Relaxed structures: P6222 NbSi2(10-10) on Pnnm CaBr2(110)

4 cells of NbSi2(10-10) on 3 of CaBr2(110), with [1-210] along [1-10]; the film is strained by −0.3% and −1.2% in the plane and +0.5% along its normal. The learned potential PET-MAD placed the film on the substrate, for up to three pairs of terminations. DFT then relaxed up to 6 Å on each side of the interface, with the rest of the substrate held and the rest of the film rigid, and the same atoms of each slab alone.

The interface (48 Br, 24 Ca, 36 Nb and 72 Si atoms), relaxed in r2SCAN+rVV10:
180
Lattice="0 9.5426 0 -12.9992 0 0 0 0 44.8" pbc="T T F"
Br -8.667 9.337 7.049
Br -4.334 9.337 7.049
Br -0.001 9.337 7.049
Br -10.832 5.943 8.28
Br -6.499 5.943 8.28
Br -2.166 5.943 8.28
Ca -10.834 8.947 8.791
Ca -6.501 8.947 8.791
Ca -2.168 8.947 8.791
Ca -12.998 4.182 9.021
Ca -8.665 4.182 9.021
Ca -4.332 4.182 9.021
Br -10.829 2.339 9.344
Br -6.496 2.339 9.344
Br -2.163 2.339 9.344
Br -8.667 8.627 10.781
Br -4.334 8.627 10.781
Br -0.001 8.627 10.781
Br -8.667 4.705 11.778
Br -4.333 4.705 11.778
Br 0 4.705 11.778
Br -10.833 1.468 13.395
Br -6.5 1.468 13.395
Br -2.167 1.468 13.395
Ca -10.833 4.346 13.639
Ca -6.5 4.346 13.639
Ca -2.167 4.346 13.639
Ca -8.666 9.117 13.639
Ca -4.333 9.117 13.639
Ca 0 9.117 13.639
Br -10.833 7.224 13.883
Br -6.5 7.224 13.883
Br -2.167 7.224 13.883
Br -8.666 4.186 15.542
Br -4.333 4.186 15.542
Br 0 4.186 15.542
Br -8.666 9.49 16.503
Br -4.333 9.49 16.503
Br 0 9.49 16.503
Br -10.833 6.452 18.161
Br -6.5 6.452 18.161
Br -2.167 6.452 18.161
Ca -8.666 4.559 18.406
Ca -4.333 4.559 18.406
Ca 0 4.559 18.406
Ca -10.833 9.33 18.406
Ca -6.5 9.33 18.406
Ca -2.167 9.33 18.406
Br -10.833 2.665 18.65
Br -6.5 2.665 18.65
Br -2.167 2.665 18.65
Br -8.794 0.092 20.307
Br -4.274 9.014 20.304
Br -12.985 9.259 20.412
Br -12.83 4.636 21.202
Br -8.758 4.689 21.159
Br -4.231 4.71 21.192
Ca -10.627 2.647 21.826
Ca -2.034 3.303 22.434
Ca -4.439 7.195 22.686
Br -6.559 9.17 23.084
Br -12.915 1.874 23.594
Br -10.147 9.391 23.698
Br -2.692 9.048 23.809
Ca -12.882 8.369 23.989
Br -2.165 5.616 24.119
Br -11.091 6.067 24.052
Br -9.258 3.235 24.299
Br -6.02 5.5 24.259
Br -3.984 2.52 24.435
Ca -8.24 7.405 24.713
Ca -6.751 1.998 24.805
Nb -3.812 0.129 26.344
Nb -3.929 4.795 26.293
Nb -10.411 0.096 26.393
Nb -10.363 4.793 26.377
Si -6.041 8.629 26.883
Si -12.486 3.712 27.018
Si -12.52 8.51 26.991
Si -8.242 1.033 27.096
Si -1.689 1.123 27.061
Si -8.267 5.832 27.132
Si -5.949 3.747 27.224
Si -1.893 5.885 27.326
Si -3.949 7.254 27.352
Si -10.39 7.213 27.472
Si -10.351 2.431 27.603
Si -3.831 2.439 27.62
Nb -12.501 1.247 28.392
Nb -6.012 1.282 28.383
Nb -8.194 3.565 28.413
Nb -1.666 3.554 28.393
Nb -12.523 6.031 28.382
Nb -6.014 6.067 28.406
Nb -8.198 8.308 28.374
Nb -1.722 8.324 28.359
Si -10.348 0.008 29.145
Si -3.858 0.038 29.102
Si -10.359 4.81 29.12
Si -3.855 4.815 29.097
Si -8.197 1.129 29.779
Si -1.698 1.139 29.776
Si -12.495 3.693 29.772
Si -6.011 3.709 29.806
Si -8.206 5.908 29.794
Si -1.688 5.908 29.829
Si -12.519 8.446 29.765
Si -6.012 8.472 29.756
Nb -10.352 2.412 30.433
Nb -3.854 2.422 30.427
Nb -10.358 7.184 30.436
Nb -3.858 7.192 30.402
Si -12.522 1.163 31.094
Si -6.021 1.169 31.096
Si -8.188 3.658 31.102
Si -1.68 3.656 31.09
Si -12.513 5.936 31.096
Si -6.021 5.953 31.096
Si -8.183 8.427 31.098
Si -1.686 8.43 31.088
Si -10.353 0.027 31.773
Si -3.854 0.029 31.763
Si -10.352 4.797 31.779
Si -3.854 4.805 31.773
Nb -8.184 1.222 32.522
Nb -1.685 1.222 32.522
Nb -12.524 3.608 32.521
Nb -6.024 3.608 32.521
Nb -8.184 5.993 32.522
Nb -1.685 5.993 32.522
Nb -12.524 8.379 32.521
Nb -6.024 8.379 32.521
Si -10.354 2.418 33.305
Si -3.855 2.418 33.305
Si -10.354 7.189 33.305
Si -3.855 7.189 33.305
Si -12.503 1.274 33.928
Si -6.003 1.274 33.928
Si -8.202 3.558 33.931
Si -1.703 3.558 33.931
Si -12.503 6.046 33.928
Si -6.003 6.046 33.928
Si -8.202 8.329 33.931
Si -1.703 8.329 33.931
Nb -10.353 0.031 34.578
Nb -3.853 0.031 34.578
Nb -10.353 4.802 34.578
Nb -3.853 4.802 34.578
Si -8.171 1.297 35.203
Si -1.671 1.297 35.203
Si -12.534 3.538 35.204
Si -6.034 3.538 35.204
Si -8.171 6.068 35.203
Si -1.671 6.068 35.203
Si -12.534 8.309 35.204
Si -6.034 8.309 35.204
Si -10.355 2.415 36.054
Si -3.855 2.415 36.054
Si -10.355 7.187 36.054
Si -3.855 7.187 36.054
Nb -12.547 1.172 36.637
Nb -6.048 1.172 36.637
Nb -8.161 3.649 36.638
Nb -1.661 3.649 36.638
Nb -12.547 5.944 36.637
Nb -6.048 5.944 36.637
Nb -8.161 8.421 36.638
Nb -1.661 8.421 36.638
Si -10.352 0.03 37.369
Si -3.852 0.03 37.369
Si -10.352 4.801 37.369
Si -3.852 4.801 37.369
Si -8.425 1.386 37.794
Si -1.926 1.386 37.794
Si -12.272 3.435 37.788
Si -5.772 3.435 37.788
Si -8.425 6.157 37.794
Si -1.926 6.157 37.794
Si -12.272 8.206 37.788
Si -5.772 8.206 37.788

The strained slab of P6222 NbSi2(10-10) alone (36 Nb and 72 Si atoms), relaxed in r2SCAN+rVV10:
108
Lattice="0 9.5426 0 -12.9992 0 0 0 0 25.6" pbc="T T F"
Nb -10.369 0.02 7.149
Nb -3.87 0.02 7.148
Nb -10.369 4.791 7.148
Nb -3.87 4.791 7.147
Si -8.216 1.119 7.611
Si -1.718 1.12 7.612
Si -12.521 3.691 7.616
Si -6.023 3.692 7.616
Si -8.215 5.89 7.61
Si -1.717 5.89 7.611
Si -12.521 8.461 7.617
Si -6.023 8.462 7.616
Si -10.371 2.405 8.209
Si -3.872 2.406 8.209
Si -10.372 7.176 8.209
Si -3.873 7.176 8.209
Nb -12.532 1.233 8.992
Nb -6.032 1.233 8.993
Nb -8.212 3.578 8.994
Nb -1.712 3.578 8.994
Nb -12.532 6.004 8.993
Nb -6.033 6.005 8.993
Nb -8.213 8.35 8.993
Nb -1.713 8.35 8.993
Si -10.372 0.02 9.802
Si -3.872 0.02 9.802
Si -10.372 4.791 9.802
Si -3.872 4.791 9.801
Si -8.215 1.144 10.386
Si -1.716 1.144 10.386
Si -12.528 3.667 10.387
Si -6.028 3.668 10.387
Si -8.216 5.915 10.386
Si -1.716 5.915 10.386
Si -12.528 8.438 10.387
Si -6.029 8.439 10.387
Nb -10.371 2.406 11.085
Nb -3.872 2.406 11.085
Nb -10.371 7.177 11.085
Nb -3.872 7.177 11.085
Si -12.546 1.153 11.709
Si -6.046 1.154 11.709
Si -8.198 3.657 11.71
Si -1.698 3.657 11.71
Si -12.546 5.925 11.709
Si -6.046 5.925 11.709
Si -8.198 8.428 11.71
Si -1.698 8.428 11.71
Si -10.371 0.02 12.411
Si -3.872 0.02 12.411
Si -10.371 4.791 12.411
Si -3.872 4.792 12.411
Nb -8.201 1.212 13.148
Nb -1.702 1.212 13.148
Nb -12.541 3.599 13.147
Nb -6.042 3.599 13.147
Nb -8.201 5.983 13.148
Nb -1.702 5.983 13.148
Nb -12.541 8.37 13.147
Nb -6.042 8.37 13.147
Si -10.371 2.408 13.931
Si -3.872 2.408 13.931
Si -10.371 7.179 13.931
Si -3.872 7.179 13.931
Si -12.52 1.265 14.554
Si -6.021 1.265 14.554
Si -8.22 3.548 14.557
Si -1.72 3.548 14.557
Si -12.52 6.036 14.554
Si -6.021 6.036 14.554
Si -8.22 8.319 14.557
Si -1.72 8.319 14.557
Nb -10.37 0.021 15.203
Nb -3.87 0.021 15.203
Nb -10.37 4.792 15.203
Nb -3.87 4.792 15.203
Si -8.188 1.288 15.829
Si -1.688 1.288 15.829
Si -12.551 3.528 15.829
Si -6.051 3.528 15.829
Si -8.188 6.059 15.829
Si -1.688 6.059 15.829
Si -12.551 8.3 15.829
Si -6.051 8.3 15.829
Si -10.372 2.406 16.68
Si -3.872 2.406 16.68
Si -10.372 7.177 16.68
Si -3.872 7.177 16.68
Nb -12.564 1.163 17.262
Nb -6.065 1.163 17.262
Nb -8.178 3.64 17.264
Nb -1.678 3.64 17.264
Nb -12.564 5.934 17.262
Nb -6.065 5.934 17.262
Nb -8.178 8.411 17.264
Nb -1.678 8.411 17.264
Si -10.369 0.02 17.995
Si -3.869 0.02 17.995
Si -10.369 4.791 17.995
Si -3.869 4.791 17.995
Si -8.443 1.376 18.42
Si -1.943 1.376 18.42
Si -12.289 3.425 18.413
Si -5.789 3.425 18.413
Si -8.443 6.147 18.42
Si -1.943 6.147 18.42
Si -12.289 8.197 18.413
Si -5.789 8.197 18.413

The interface (48 Br, 24 Ca, 36 Nb and 72 Si atoms), relaxed in r2SCAN+rVV10:
180
Lattice="0 9.5426 0 -12.9992 0 0 0 0 44.8" pbc="T T F"
Br -8.667 9.337 6.685
Br -4.334 9.337 6.685
Br -0.001 9.337 6.685
Br -10.832 5.943 7.916
Br -6.499 5.943 7.916
Br -2.166 5.943 7.916
Ca -10.834 8.947 8.427
Ca -6.501 8.947 8.427
Ca -2.168 8.947 8.427
Ca -12.998 4.182 8.657
Ca -8.665 4.182 8.657
Ca -4.332 4.182 8.657
Br -10.829 2.339 8.98
Br -6.496 2.339 8.98
Br -2.163 2.339 8.98
Br -8.667 8.627 10.418
Br -4.334 8.627 10.418
Br -0.001 8.627 10.418
Br -8.667 4.705 11.414
Br -4.333 4.705 11.414
Br 0 4.705 11.414
Br -10.833 1.468 13.031
Br -6.5 1.468 13.031
Br -2.167 1.468 13.031
Ca -10.833 4.346 13.275
Ca -6.5 4.346 13.275
Ca -2.167 4.346 13.275
Ca -8.666 9.117 13.275
Ca -4.333 9.117 13.275
Ca 0 9.117 13.275
Br -10.833 7.224 13.52
Br -6.5 7.224 13.52
Br -2.167 7.224 13.52
Br -8.666 4.186 15.178
Br -4.333 4.186 15.178
Br 0 4.186 15.178
Br -8.666 9.49 16.139
Br -4.333 9.49 16.139
Br 0 9.49 16.139
Br -10.833 6.452 17.797
Br -6.5 6.452 17.797
Br -2.167 6.452 17.797
Ca -8.666 4.559 18.042
Ca -4.333 4.559 18.042
Ca 0 4.559 18.042
Ca -10.833 9.33 18.042
Ca -6.5 9.33 18.042
Ca -2.167 9.33 18.042
Br -10.833 2.665 18.286
Br -6.5 2.665 18.286
Br -2.167 2.665 18.286
Br -4.335 9.112 19.991
Br -0.007 9.11 19.965
Br -8.659 9.167 20.041
Br -8.601 4.98 20.846
Br -4.344 5.051 20.833
Br -0.07 5.176 20.773
Ca -10.909 4.629 22.52
Br -10.865 1.702 22.625
Br -2.156 1.682 22.554
Ca -6.444 4.626 22.731
Ca -2.152 4.608 22.654
Br -6.504 1.701 22.822
Ca -0.006 9.343 22.827
Ca -4.322 9.363 22.855
Br -10.891 7.486 23.228
Ca -8.719 9.394 23.23
Br -6.475 7.503 23.303
Br -2.174 7.5 23.254
Br -12.957 4.353 24.397
Br -8.796 4.524 24.405
Br -4.258 4.283 24.458
Si -8.906 0.041 26.41
Si -2.505 0.054 26.71
Si -12.98 7.478 26.788
Si -6.505 7.476 26.786
Si -6.358 2.691 26.934
Si -9.108 4.821 26.923
Si -12.766 2.659 27.038
Si -2.661 4.834 27.002
Si -10.841 1.212 27.295
Si -11.009 6.208 27.33
Si -4.424 1.345 27.36
Si -4.545 6.248 27.404
Nb -6.671 0.224 27.983
Nb -0.153 0.217 27.991
Nb -8.748 2.535 28.039
Nb -2.244 2.541 28.013
Nb -6.702 4.99 28.014
Nb -0.191 4.98 28.005
Nb -8.787 7.298 28.021
Nb -2.301 7.313 28.011
Si -10.965 3.753 28.703
Si -4.474 3.767 28.711
Si -10.966 8.523 28.671
Si -4.474 8.562 28.704
Si -8.828 0.1 29.361
Si -2.318 0.12 29.397
Si -6.626 7.434 29.412
Si -0.126 7.43 29.403
Si -6.63 2.644 29.462
Si -0.147 2.64 29.501
Si -8.806 4.881 29.477
Si -2.302 4.901 29.485
Nb -10.96 1.381 30.086
Nb -4.466 1.391 30.12
Nb -10.977 6.144 30.087
Nb -4.481 6.158 30.122
Si -6.646 0.134 30.71
Si -0.134 0.128 30.716
Si -8.806 2.613 30.73
Si -2.319 2.622 30.734
Si -6.635 4.911 30.727
Si -0.128 4.916 30.727
Si -8.804 7.403 30.713
Si -2.31 7.409 30.719
Si -10.968 3.762 31.387
Si -4.474 3.773 31.401
Si -10.971 8.54 31.379
Si -4.479 8.549 31.393
Nb -8.8 0.189 32.16
Nb -2.301 0.189 32.16
Nb -6.641 2.576 32.159
Nb -0.141 2.576 32.159
Nb -8.8 4.96 32.16
Nb -2.301 4.96 32.16
Nb -6.641 7.347 32.159
Nb -0.141 7.347 32.159
Si -10.97 1.386 32.918
Si -4.47 1.386 32.918
Si -10.97 6.157 32.918
Si -4.47 6.157 32.918
Si -6.643 0.252 33.584
Si -0.143 0.252 33.584
Si -8.795 2.515 33.587
Si -2.295 2.515 33.587
Si -6.643 5.023 33.584
Si -0.143 5.023 33.584
Si -8.795 7.287 33.587
Si -2.295 7.287 33.587
Nb -10.969 3.769 34.206
Nb -4.47 3.769 34.206
Nb -10.969 8.54 34.206
Nb -4.47 8.54 34.206
Si -8.806 0.224 34.916
Si -2.307 0.224 34.916
Si -6.63 2.54 34.918
Si -0.13 2.54 34.918
Si -8.806 4.995 34.916
Si -2.307 4.995 34.916
Si -6.63 7.311 34.918
Si -0.13 7.311 34.918
Si -10.97 1.382 35.498
Si -4.47 1.382 35.498
Si -10.97 6.153 35.498
Si -4.47 6.153 35.498
Nb -6.626 0.21 36.292
Nb -0.127 0.21 36.292
Nb -8.814 2.551 36.292
Nb -2.315 2.551 36.292
Nb -6.626 4.981 36.292
Nb -0.127 4.981 36.292
Nb -8.814 7.322 36.292
Nb -2.315 7.322 36.292
Si -10.971 3.767 37.088
Si -4.471 3.767 37.088
Si -10.971 8.538 37.088
Si -4.471 8.538 37.088
Si -6.654 2.523 37.749
Si -0.154 2.523 37.749
Si -6.654 7.294 37.749
Si -0.154 7.294 37.749
Si -8.774 0.238 37.756
Si -2.274 0.238 37.756
Si -8.774 5.009 37.756
Si -2.274 5.009 37.756
Nb -10.964 1.383 38.128
Nb -4.464 1.383 38.128
Nb -10.964 6.154 38.128
Nb -4.464 6.154 38.128

The strained slab of P6222 NbSi2(10-10) alone (36 Nb and 72 Si atoms), relaxed in r2SCAN+rVV10:
108
Lattice="0 9.5426 0 -12.9992 0 0 0 0 25.6" pbc="T T F"
Si -9.07 0.046 7.148
Si -2.571 0.046 7.148
Si -12.893 2.704 7.149
Si -6.393 2.704 7.149
Si -9.07 4.818 7.148
Si -2.571 4.818 7.148
Si -12.893 7.475 7.149
Si -6.393 7.475 7.149
Si -10.982 1.375 7.675
Si -4.482 1.375 7.675
Si -10.982 6.146 7.675
Si -4.482 6.146 7.675
Nb -6.676 0.22 8.297
Nb -0.176 0.22 8.297
Nb -8.789 2.53 8.297
Nb -2.289 2.53 8.297
Nb -6.676 4.992 8.297
Nb -0.176 4.992 8.297
Nb -8.789 7.301 8.297
Nb -2.289 7.301 8.297
Si -10.982 3.761 9.009
Si -4.482 3.761 9.009
Si -10.982 8.532 9.009
Si -4.482 8.532 9.009
Si -8.826 0.112 9.722
Si -2.326 0.112 9.722
Si -6.638 2.638 9.722
Si -0.139 2.638 9.722
Si -8.826 4.883 9.722
Si -2.326 4.883 9.722
Si -6.638 7.409 9.722
Si -0.139 7.409 9.722
Nb -10.982 1.375 10.414
Nb -4.482 1.375 10.414
Nb -10.982 6.146 10.414
Nb -4.482 6.146 10.414
Si -6.643 0.127 11.015
Si -0.143 0.127 11.015
Si -8.821 2.621 11.015
Si -2.322 2.621 11.015
Si -6.643 4.899 11.015
Si -0.143 4.899 11.015
Si -8.821 7.392 11.015
Si -2.322 7.392 11.015
Si -10.982 3.761 11.692
Si -4.482 3.76 11.692
Si -10.982 8.532 11.692
Si -4.482 8.532 11.692
Nb -8.812 0.18 12.453
Nb -2.312 0.18 12.453
Nb -6.652 2.567 12.452
Nb -0.153 2.567 12.452
Nb -8.812 4.952 12.453
Nb -2.312 4.952 12.453
Nb -6.652 7.338 12.452
Nb -0.153 7.338 12.452
Si -10.982 1.377 13.211
Si -4.482 1.377 13.211
Si -10.982 6.148 13.211
Si -4.482 6.148 13.211
Si -6.655 0.243 13.877
Si -0.155 0.243 13.877
Si -8.807 2.506 13.88
Si -2.307 2.506 13.88
Si -6.655 5.014 13.877
Si -0.155 5.014 13.877
Si -8.807 7.278 13.88
Si -2.307 7.278 13.88
Nb -10.981 3.76 14.5
Nb -4.481 3.76 14.5
Nb -10.981 8.531 14.5
Nb -4.481 8.531 14.5
Si -8.818 0.215 15.21
Si -2.319 0.215 15.21
Si -6.641 2.531 15.212
Si -0.142 2.531 15.212
Si -8.818 4.986 15.21
Si -2.319 4.986 15.21
Si -6.641 7.303 15.212
Si -0.142 7.303 15.212
Si -10.981 1.373 15.792
Si -4.482 1.373 15.792
Si -10.981 6.144 15.792
Si -4.482 6.144 15.792
Nb -6.638 0.201 16.585
Nb -0.138 0.201 16.585
Nb -8.826 2.542 16.585
Nb -2.327 2.542 16.585
Nb -6.638 4.972 16.585
Nb -0.138 4.972 16.585
Nb -8.826 7.313 16.585
Nb -2.327 7.313 16.585
Si -10.983 3.758 17.381
Si -4.483 3.758 17.381
Si -10.983 8.53 17.381
Si -4.483 8.53 17.381
Si -8.785 0.229 18.049
Si -2.286 0.229 18.049
Si -6.666 2.514 18.043
Si -0.166 2.514 18.043
Si -8.785 5 18.049
Si -2.286 5 18.049
Si -6.666 7.285 18.043
Si -0.166 7.285 18.043
Nb -10.976 1.374 18.421
Nb -4.476 1.374 18.421
Nb -10.976 6.145 18.421
Nb -4.476 6.145 18.421

The interface (48 Br, 24 Ca, 36 Nb and 72 Si atoms), relaxed in r2SCAN+rVV10:
180
Lattice="0 9.5426 0 -12.9992 0 0 0 0 44.8" pbc="T T F"
Br -8.667 9.337 7.013
Br -4.334 9.337 7.013
Br -0.001 9.337 7.013
Br -10.832 5.943 8.244
Br -6.499 5.943 8.244
Br -2.166 5.943 8.244
Ca -10.834 8.947 8.755
Ca -6.501 8.947 8.755
Ca -2.168 8.947 8.755
Ca -12.998 4.182 8.984
Ca -8.665 4.182 8.984
Ca -4.332 4.182 8.984
Br -10.829 2.339 9.308
Br -6.496 2.339 9.308
Br -2.163 2.339 9.308
Br -8.667 8.627 10.745
Br -4.334 8.627 10.745
Br -0.001 8.627 10.745
Br -8.667 4.705 11.742
Br -4.333 4.705 11.742
Br 0 4.705 11.742
Br -10.833 1.468 13.359
Br -6.5 1.468 13.359
Br -2.167 1.468 13.359
Ca -10.833 4.346 13.603
Ca -6.5 4.346 13.603
Ca -2.167 4.346 13.603
Ca -8.666 9.117 13.603
Ca -4.333 9.117 13.603
Ca 0 9.117 13.603
Br -10.833 7.224 13.847
Br -6.5 7.224 13.847
Br -2.167 7.224 13.847
Br -8.666 4.186 15.505
Br -4.333 4.186 15.505
Br 0 4.186 15.505
Br -8.666 9.49 16.467
Br -4.333 9.49 16.467
Br 0 9.49 16.467
Br -10.833 6.452 18.125
Br -6.5 6.452 18.125
Br -2.167 6.452 18.125
Ca -8.666 4.559 18.37
Ca -4.333 4.559 18.37
Ca 0 4.559 18.37
Ca -10.833 9.33 18.37
Ca -6.5 9.33 18.37
Ca -2.167 9.33 18.37
Br -10.833 2.665 18.614
Br -6.5 2.665 18.614
Br -2.167 2.665 18.614
Br -8.691 9.083 20.286
Br -0.021 9.114 20.307
Br -4.316 9.153 20.266
Br -12.913 5.417 21.026
Br -4.555 4.848 21.235
Br -8.399 4.869 21.198
Br -10.953 1.498 22.56
Br -6.43 1.815 22.587
Br -2.225 1.828 22.631
Ca -10.766 4.421 22.558
Ca -2.153 4.691 22.607
Br -6.444 7.546 22.901
Br -2.227 7.591 23.163
Ca -8.536 9.515 23.232
Ca -4.391 9.47 23.29
Ca -6.511 4.63 23.515
Ca -0.14 9.498 23.461
Br -10.087 7.125 23.901
Br -12.928 4.529 24.415
Br -9.175 3.617 24.676
Br -3.63 4.804 25.041
Si -5.97 2.723 26.072
Si -1.306 1.177 26.199
Si -12.379 2.652 26.205
Si -7.332 6.159 26.154
Si -5.463 8.057 26.247
Si -12.019 8.233 26.223
Si -7.738 0.94 26.267
Si -0.785 6.589 26.253
Nb -9.781 6.986 26.837
Nb -9.936 2.224 26.898
Nb -3.248 6.926 26.946
Nb -3.502 2.351 26.973
Si -7.613 8.251 27.428
Si -5.551 0.924 27.587
Si -1.271 3.349 27.62
Si -11.91 5.887 27.626
Si -1.255 8.464 27.559
Si -11.956 0.823 27.652
Si -7.753 3.304 27.684
Si -5.474 5.893 27.692
Si -9.83 9.324 28.05
Si -3.405 9.418 28.041
Si -9.848 4.612 28.124
Si -3.37 4.636 28.302
Nb -1.216 1.053 28.945
Nb -12.047 3.439 28.911
Nb -5.545 3.38 28.914
Nb -7.676 5.783 28.931
Nb -1.156 5.806 28.914
Nb -7.708 0.973 28.99
Nb -12.035 8.173 28.956
Nb -5.516 8.215 28.975
Si -9.889 2.196 29.689
Si -3.376 2.214 29.726
Si -9.839 7.005 29.681
Si -3.337 7.016 29.704
Si -12.034 1.085 30.359
Si -5.533 1.086 30.377
Si -7.698 3.33 30.377
Si -1.189 3.364 30.38
Si -12.015 5.861 30.375
Si -5.532 5.871 30.384
Si -7.694 8.107 30.362
Si -1.192 8.134 30.361
Nb -9.86 4.601 30.969
Nb -3.365 4.612 31.004
Nb -9.856 9.372 31.016
Nb -3.364 9.384 31.027
Si -7.692 1.08 31.689
Si -1.192 1.08 31.689
Si -12.026 3.358 31.689
Si -5.527 3.358 31.689
Si -7.692 5.852 31.689
Si -1.192 5.852 31.689
Si -12.026 8.129 31.689
Si -5.527 8.129 31.689
Si -9.861 2.218 32.351
Si -3.361 2.218 32.351
Si -9.861 6.989 32.351
Si -3.361 6.989 32.351
Nb -12.032 1.026 33.087
Nb -5.533 1.026 33.087
Nb -7.692 3.413 33.087
Nb -1.192 3.413 33.087
Nb -12.032 5.797 33.087
Nb -5.533 5.797 33.087
Nb -7.692 8.184 33.087
Nb -1.192 8.184 33.087
Si -9.863 4.606 33.882
Si -3.363 4.606 33.882
Si -9.863 9.377 33.882
Si -3.363 9.377 33.882
Si -7.67 0.969 34.542
Si -1.17 0.969 34.542
Si -12.05 3.47 34.538
Si -5.551 3.47 34.538
Si -7.67 5.74 34.542
Si -1.17 5.74 34.542
Si -12.05 8.241 34.538
Si -5.551 8.241 34.538
Nb -9.861 2.218 35.116
Nb -3.362 2.218 35.116
Nb -9.861 6.99 35.116
Nb -3.362 6.99 35.116
Si -11.987 0.971 35.927
Si -5.487 0.971 35.927
Si -7.735 3.467 35.926
Si -1.236 3.467 35.926
Si -11.987 5.742 35.927
Si -5.487 5.742 35.927
Si -7.735 8.239 35.926
Si -1.236 8.239 35.926
Si -9.861 4.607 36.505
Si -3.362 4.607 36.505
Si -9.861 9.379 36.505
Si -3.362 9.379 36.505
Nb -7.677 1.081 37.184
Nb -1.177 1.081 37.184
Nb -12.044 3.357 37.184
Nb -5.544 3.357 37.184
Nb -7.677 5.853 37.184
Nb -1.177 5.853 37.184
Nb -12.044 8.128 37.184
Nb -5.544 8.128 37.184
Si -9.856 2.224 37.862
Si -3.357 2.224 37.862
Si -9.856 6.995 37.862
Si -3.357 6.995 37.862

The strained slab of P6222 NbSi2(10-10) alone (36 Nb and 72 Si atoms), relaxed in r2SCAN+rVV10:
108
Lattice="0 9.5426 0 -12.9992 0 0 0 0 25.6" pbc="T T F"
Si -7.6 1.418 6.919
Si -1.101 1.414 6.919
Si -12.147 2.946 6.908
Si -5.646 2.949 6.908
Si -7.6 6.185 6.919
Si -1.1 6.19 6.918
Si -12.146 7.721 6.908
Si -5.647 7.716 6.907
Nb -9.87 2.199 7.781
Nb -3.37 2.199 7.78
Nb -9.869 6.97 7.78
Nb -3.37 6.97 7.781
Si -12.032 0.985 8.378
Si -5.532 0.987 8.379
Si -7.7 3.415 8.356
Si -1.2 3.413 8.357
Si -12.032 5.758 8.378
Si -5.532 5.757 8.379
Si -7.699 8.185 8.356
Si -1.2 8.187 8.356
Si -9.87 4.584 8.877
Si -3.37 4.583 8.877
Si -9.869 9.355 8.877
Si -3.37 9.355 8.877
Nb -7.698 1.008 9.724
Nb -1.198 1.008 9.725
Nb -12.043 3.389 9.724
Nb -5.543 3.389 9.724
Nb -7.698 5.779 9.725
Nb -1.198 5.779 9.724
Nb -12.043 8.16 9.724
Nb -5.543 8.16 9.724
Si -9.87 2.199 10.493
Si -3.37 2.199 10.493
Si -9.87 6.97 10.493
Si -3.37 6.97 10.493
Si -12.04 1.065 11.154
Si -5.54 1.065 11.154
Si -7.701 3.332 11.153
Si -1.201 3.332 11.153
Si -12.04 5.836 11.154
Si -5.54 5.836 11.154
Si -7.701 8.103 11.153
Si -1.201 8.103 11.153
Nb -9.87 4.584 11.775
Nb -3.37 4.584 11.775
Nb -9.87 9.355 11.775
Nb -3.37 9.355 11.775
Si -7.702 1.06 12.469
Si -1.202 1.06 12.469
Si -12.037 3.337 12.47
Si -5.537 3.337 12.47
Si -7.702 5.831 12.469
Si -1.202 5.831 12.469
Si -12.037 8.108 12.47
Si -5.537 8.108 12.47
Si -9.871 2.197 13.132
Si -3.372 2.197 13.132
Si -9.871 6.968 13.132
Si -3.372 6.968 13.132
Nb -12.043 1.005 13.868
Nb -5.543 1.005 13.868
Nb -7.702 3.392 13.868
Nb -1.202 3.392 13.868
Nb -12.043 5.776 13.868
Nb -5.543 5.776 13.868
Nb -7.702 8.164 13.868
Nb -1.202 8.164 13.868
Si -9.873 4.586 14.662
Si -3.373 4.586 14.662
Si -9.873 9.357 14.662
Si -3.373 9.357 14.662
Si -7.68 0.948 15.323
Si -1.181 0.948 15.323
Si -12.061 3.449 15.319
Si -5.561 3.449 15.319
Si -7.68 5.719 15.323
Si -1.181 5.719 15.323
Si -12.061 8.22 15.319
Si -5.561 8.22 15.319
Nb -9.872 2.198 15.897
Nb -3.372 2.198 15.897
Nb -9.872 6.969 15.897
Nb -3.372 6.969 15.897
Si -11.997 0.95 16.708
Si -5.498 0.95 16.708
Si -7.745 3.447 16.707
Si -1.246 3.447 16.707
Si -11.997 5.721 16.708
Si -5.498 5.721 16.708
Si -7.745 8.218 16.707
Si -1.246 8.218 16.707
Si -9.872 4.587 17.286
Si -3.372 4.587 17.286
Si -9.872 9.358 17.286
Si -3.372 9.358 17.286
Nb -7.687 1.061 17.965
Nb -1.188 1.061 17.965
Nb -12.054 3.336 17.965
Nb -5.554 3.336 17.965
Nb -7.687 5.832 17.965
Nb -1.188 5.832 17.965
Nb -12.054 8.107 17.965
Nb -5.554 8.107 17.965
Si -9.867 2.203 18.643
Si -3.367 2.203 18.643
Si -9.867 6.974 18.643
Si -3.367 6.974 18.643
